Relaxed surfaces of WCa3O6 (R3)

Miller indices refer to the conventional cell with roughly a = 5.7 Å, c = 14.6 Å. A slab's termination, or an adsorbate's site, needn't be the most stable one. Unless it was free, the lattice is the bulk crystal's, which may come from another functional.

A (0001) slab (9 Ca, 18 O and 3 W atoms), relaxed in r2SCAN+U with the first 10 atoms held:
30
Lattice="5.6571 0 0 -2.8285 4.8992 0 0 0 28.606" pbc="T T F"
Ca 0 3.266 12.319
O -0.634 1.379 13.357
O 1.951 3.66 13.357
O -1.317 4.759 13.357
Ca 2.829 1.633 13.902
W 0 0 14.605
O 4.048 0.268 15.576
O 1.037 1.259 15.576
O 3.401 3.372 15.576
Ca 0 3.266 16.287
Ca 0 0 7.766
O 2.002 0.309 8.454
O 4.389 1.579 8.454
O 2.095 3.011 8.454
Ca 0 3.266 9.229
W 2.829 1.633 9.633
O 3.445 0.141 10.671
O 1.228 1.845 10.671
O 3.812 2.913 10.671
Ca 0 0 11.533
Ca 2.829 1.633 17.087
O -0.945 2.017 18.206
O 1.555 3.072 18.206
O -0.609 4.71 18.206
Ca 0 0 18.926
W 0 3.266 19.501
Ca 2.829 1.633 20.25
O 0.613 1.768 20.378
O -1.604 3.485 20.378
O 0.991 4.546 20.378

A (10-17) slab (18 Ca, 36 O and 6 W atoms), relaxed in r2SCAN+U with the first 24 atoms held:
60
Lattice="5.6571 0 0 -2.8285 12.4018 0 0 0 27.1064" pbc="T T F"
O 2.194 2.799 11.408
Ca 2.829 0.657 11.634
O -1.609 9.199 11.694
Ca 2.829 11.227 11.776
O 4.34 4.2 11.997
O 1.951 5.212 12.423
O 0.572 10.854 12.39
Ca 2.829 7.292 12.708
W 0 9.07 12.692
O 1.037 0.4 13.209
O -0.634 7.315 13.308
Ca 0 5.173 13.533
O 4.048 1.313 13.594
Ca 2.829 3.342 13.675
O 1.511 8.716 13.897
O 0.572 2.968 14.29
O -0.877 9.728 14.323
W 0 1.184 14.592
Ca 0 11.808 14.608
O 3.865 4.916 15.109
O 2.194 11.831 15.208
Ca 2.829 9.689 15.433
O 1.22 5.829 15.493
Ca 0 7.857 15.575
O -1.74 11.479 7.597
O 4.114 0.052 7.903
O 0.696 1.667 8.59
Ca 2.929 1.74 8.673
Ca 0.047 10.592 8.775
W -2.758 12.312 8.784
O -0.548 8.451 8.896
O 3.781 3.761 9.396
Ca 3.073 8.588 9.571
O 2.217 10.639 9.636
O 1.232 4.784 9.84
Ca -0.039 6.698 10.002
O -1.257 12.056 10.155
O 4.679 0.787 10.486
Ca 0.006 2.854 10.49
O 3.396 6.385 10.516
W 2.819 4.575 10.732
O 1.054 8.277 11.404
O 1.481 0.809 15.901
O 3.415 7.476 16.305
O 4.797 1.843 16.396
Ca -0.011 3.982 16.363
W 2.817 5.653 16.529
O 1.026 9.505 16.954
O 2.127 3.95 17.133
Ca 2.814 1.842 17.265
Ca 2.693 12.255 17.353
O -1.703 10.408 17.616
O 4.371 5.306 17.703
O 1.885 6.481 18.154
O 0.36 12.035 18.19
W 0.095 10.178 18.34
Ca 2.827 8.515 18.392
Ca -0.045 6.438 19.015
O -0.692 8.56 19.074
O 1.393 10.005 19.576
